Relaxed structures: P4/nmm BaHfN2(001) on P-4m2 HgCdTe2(001) [zincblende (100)]

5 cells of BaHfN2(001) on 4 of HgCdTe2(001), with [2-10] along [010]; the film is strained by +0.0% and +0.0% in the plane and +0.2% along its normal. The learned potential PET-MAD placed the film on the substrate, for up to three pairs of terminations. DFT then relaxed up to 6 Å on each side of the interface, with the rest of the substrate held and the rest of the film rigid, and the same atoms of each slab alone.

The interface (30 Ba, 16 Cd, 30 Hf, 16 Hg, 60 N and 32 Te atoms), relaxed in r2SCAN+rVV10:
184
Lattice="0 9.2178 0 -9.2178 0 0 0 0 64" pbc="T T F"
Hg 0.001 0.001 7.334
Hg -4.608 4.61 7.334
Te -4.607 1.976 7.441
Te -9.216 6.585 7.441
Te -0.002 2.632 7.452
Te -4.611 7.241 7.452
Cd -6.909 2.296 9.143
Cd -2.306 2.296 9.145
Cd -6.915 6.905 9.145
Cd -2.3 6.905 9.143
Te -6.902 4.601 10.777
Te -2.317 4.601 10.776
Te -6.925 9.21 10.776
Te -2.294 9.21 10.777
Hg -4.609 0 12.424
Hg 0 0 12.424
Hg -4.609 4.609 12.424
Hg 0 4.609 12.424
Te -4.609 2.304 14.07
Te 0 2.304 14.07
Te -4.609 6.913 14.07
Te 0 6.913 14.07
Cd -6.913 2.304 15.702
Cd -2.304 2.304 15.702
Cd -6.913 6.913 15.702
Cd -2.304 6.913 15.702
Te -6.913 0 17.334
Te -2.304 0 17.334
Te -6.913 4.609 17.334
Te -2.304 4.609 17.334
Hg -4.609 0 18.979
Hg 0 0 18.979
Hg -4.609 4.609 18.979
Hg 0 4.609 18.979
Te -4.609 2.304 20.625
Te 0 2.304 20.625
Te -4.609 6.913 20.625
Te 0 6.913 20.625
Cd -6.913 2.304 22.257
Cd -2.304 2.304 22.257
Cd -6.913 6.913 22.257
Cd -2.304 6.913 22.257
Te -6.913 0 23.889
Te -2.304 0 23.889
Te -6.913 4.609 23.889
Te -2.304 4.609 23.889
Hg -4.609 0 25.535
Hg 0 0 25.535
Hg -4.609 4.609 25.535
Hg 0 4.609 25.535
Te -0.033 2.312 27.129
Te -0.023 6.9 27.126
Te -4.611 2.294 27.212
Te -4.554 6.922 27.22
Cd -6.961 6.835 28.739
Cd -7 2.428 28.779
Cd -2.271 2.362 28.84
Cd -2.221 6.757 28.887
Hg -4.753 0.004 30.363
Te -6.532 4.628 30.435
Te -7.409 9.201 30.375
Te -2.091 9.206 30.481
Te -2.174 4.552 30.598
Hg -8.867 4.587 31.996
Ba -0.528 1.588 33.749
Ba -5.781 3.562 33.811
Ba -7.579 7.505 33.775
Ba -2.397 5.61 33.934
Ba -4.039 9.202 33.917
N -8.735 4.584 34.109
N -6.835 0.871 34.242
N -3.195 2.659 34.247
N -5.019 6.46 34.242
N -1.332 8.296 34.257
Hf -8.705 4.572 36.116
Hf -6.859 0.899 36.196
Hf -3.159 2.721 36.199
Hf -5.032 6.422 36.197
Hf -1.31 8.257 36.21
N -2.241 0.886 36.926
N -5.014 1.81 36.92
N -7.787 2.759 36.877
N -1.304 3.666 36.879
N -4.091 4.575 36.895
N -6.882 5.485 36.879
N -0.396 6.39 36.881
N -3.167 7.335 36.9
N -5.942 8.26 36.917
N -8.696 9.187 36.932
Hf -0.4 1.816 37.605
Hf -5.938 3.656 37.602
Hf -2.247 5.493 37.606
Hf -7.78 7.335 37.605
Hf -4.091 9.181 37.612
N -0.404 1.808 39.581
N -5.935 3.652 39.581
N -2.248 5.496 39.581
N -7.778 7.339 39.581
N -4.091 9.183 39.581
Ba -6.857 0.888 39.802
Ba -3.17 2.731 39.802
Ba -8.701 4.575 39.802
Ba -5.013 6.418 39.802
Ba -1.326 8.262 39.802
Ba -0.404 1.81 42.337
Ba -5.935 3.653 42.337
Ba -2.248 5.497 42.337
Ba -7.779 7.34 42.337
Ba -4.092 9.184 42.337
N -6.857 0.887 42.56
N -3.17 2.731 42.56
N -8.701 4.574 42.56
N -5.014 6.418 42.56
N -1.327 8.262 42.56
Hf -6.858 0.887 44.541
Hf -3.171 2.731 44.541
Hf -8.702 4.574 44.541
Hf -5.015 6.418 44.541
Hf -1.327 8.261 44.541
N -2.249 0.886 45.258
N -5.014 1.809 45.255
N -7.779 2.73 45.258
N -1.327 3.652 45.255
N -4.092 4.574 45.258
N -6.858 5.496 45.255
N -0.405 6.417 45.258
N -3.171 7.339 45.255
N -5.936 8.261 45.258
N -8.702 9.183 45.255
Hf -0.405 1.81 45.974
Hf -5.936 3.653 45.974
Hf -2.249 5.497 45.974
Hf -7.779 7.34 45.974
Hf -4.092 9.184 45.974
N -0.404 1.808 47.954
N -5.935 3.652 47.954
N -2.248 5.496 47.954
N -7.778 7.339 47.954
N -4.091 9.183 47.954
Ba -6.857 0.888 48.176
Ba -3.17 2.731 48.176
Ba -8.701 4.575 48.176
Ba -5.013 6.418 48.176
Ba -1.326 8.262 48.176
Ba -0.404 1.81 50.711
Ba -5.935 3.653 50.711
Ba -2.248 5.497 50.711
Ba -7.779 7.34 50.711
Ba -4.092 9.184 50.711
N -6.857 0.887 50.933
N -3.17 2.731 50.933
N -8.701 4.574 50.933
N -5.014 6.418 50.933
N -1.327 8.262 50.933
Hf -6.857 0.886 52.911
Hf -3.17 2.73 52.911
Hf -8.701 4.573 52.911
Hf -5.013 6.417 52.911
Hf -1.326 8.26 52.911
N -2.248 0.884 53.62
N -5.013 1.805 53.619
N -7.779 2.728 53.62
N -1.326 3.649 53.619
N -4.092 4.571 53.62
N -6.857 5.492 53.619
N -0.405 6.415 53.62
N -3.17 7.336 53.619
N -5.935 8.258 53.62
N -8.701 9.18 53.619
Hf -0.405 1.806 54.342
Hf -5.936 3.65 54.342
Hf -2.248 5.493 54.342
Hf -7.779 7.337 54.342
Hf -4.092 9.18 54.342
N -0.405 1.802 56.303
N -5.935 3.645 56.303
N -2.248 5.489 56.303
N -7.779 7.332 56.303
N -4.092 9.176 56.303
Ba -6.852 0.885 56.646
Ba -3.165 2.728 56.646
Ba -8.696 4.572 56.646
Ba -5.009 6.415 56.646
Ba -1.322 8.259 56.646

The strained slab of P4/nmm BaHfN2(001) alone (30 Ba, 30 Hf and 60 N atoms), relaxed in r2SCAN+rVV10:
120
Lattice="0 9.2178 0 -9.2178 0 0 0 0 35.84" pbc="T T F"
Ba -0.374 1.81 6.599
Ba -5.908 3.66 6.599
Ba -2.223 5.504 6.599
Ba -7.756 7.338 6.6
Ba -4.066 9.19 6.599
N -6.856 0.88 6.887
N -3.168 2.719 6.887
N -8.695 4.57 6.888
N -5.009 6.407 6.888
N -1.323 8.251 6.888
Hf -6.846 0.884 8.85
Hf -3.158 2.727 8.85
Hf -8.689 4.571 8.851
Hf -5.002 6.414 8.85
Hf -1.315 8.258 8.851
N -2.237 0.883 9.568
N -5.002 1.806 9.568
N -7.768 2.727 9.568
N -1.315 3.649 9.568
N -4.08 4.571 9.568
N -6.845 5.493 9.568
N -0.393 6.414 9.568
N -3.158 7.336 9.568
N -5.924 8.258 9.567
N -8.689 9.18 9.567
Hf -0.394 1.806 10.28
Hf -5.924 3.649 10.28
Hf -2.237 5.492 10.28
Hf -7.768 7.336 10.28
Hf -4.081 9.18 10.28
N -0.394 1.805 12.254
N -5.925 3.649 12.254
N -2.238 5.492 12.254
N -7.768 7.336 12.254
N -4.081 9.18 12.254
Ba -6.847 0.885 12.475
Ba -3.16 2.728 12.475
Ba -8.691 4.572 12.475
Ba -5.004 6.415 12.475
Ba -1.317 8.259 12.475
Ba -0.395 1.807 15.01
Ba -5.925 3.65 15.01
Ba -2.238 5.494 15.01
Ba -7.769 7.337 15.01
Ba -4.082 9.181 15.01
N -6.848 0.884 15.233
N -3.16 2.728 15.233
N -8.691 4.571 15.233
N -5.004 6.415 15.233
N -1.317 8.259 15.233
Hf -6.848 0.884 17.213
Hf -3.161 2.728 17.213
Hf -8.692 4.571 17.213
Hf -5.005 6.415 17.213
Hf -1.318 8.258 17.213
N -2.239 0.883 17.931
N -5.005 1.806 17.928
N -7.77 2.727 17.931
N -1.317 3.649 17.928
N -4.083 4.571 17.931
N -6.848 5.493 17.928
N -0.396 6.414 17.931
N -3.161 7.336 17.928
N -5.926 8.258 17.931
N -8.692 9.18 17.928
Hf -0.396 1.806 18.647
Hf -5.926 3.65 18.647
Hf -2.239 5.494 18.647
Hf -7.77 7.337 18.647
Hf -4.083 9.181 18.647
N -0.394 1.805 20.627
N -5.925 3.649 20.627
N -2.238 5.492 20.627
N -7.768 7.336 20.627
N -4.081 9.18 20.627
Ba -6.847 0.885 20.849
Ba -3.16 2.728 20.849
Ba -8.691 4.572 20.849
Ba -5.004 6.415 20.849
Ba -1.317 8.259 20.849
Ba -0.395 1.807 23.384
Ba -5.925 3.65 23.384
Ba -2.238 5.494 23.384
Ba -7.769 7.337 23.384
Ba -4.082 9.181 23.384
N -6.848 0.884 23.606
N -3.16 2.728 23.606
N -8.691 4.571 23.606
N -5.004 6.415 23.606
N -1.317 8.259 23.606
Hf -6.847 0.883 25.584
Hf -3.16 2.727 25.584
Hf -8.691 4.57 25.584
Hf -5.004 6.414 25.584
Hf -1.317 8.257 25.584
N -2.238 0.881 26.293
N -5.004 1.802 26.293
N -7.769 2.725 26.293
N -1.317 3.646 26.293
N -4.082 4.568 26.293
N -6.847 5.489 26.293
N -0.395 6.412 26.293
N -3.16 7.333 26.293
N -5.925 8.255 26.293
N -8.691 9.177 26.293
Hf -0.395 1.803 27.015
Hf -5.926 3.646 27.015
Hf -2.239 5.49 27.015
Hf -7.769 7.333 27.015
Hf -4.082 9.177 27.015
N -0.395 1.798 28.976
N -5.925 3.642 28.976
N -2.238 5.486 28.976
N -7.769 7.329 28.976
N -4.082 9.173 28.976
Ba -6.843 0.881 29.319
Ba -3.155 2.725 29.319
Ba -8.686 4.569 29.319
Ba -4.999 6.412 29.319
Ba -1.312 8.256 29.319
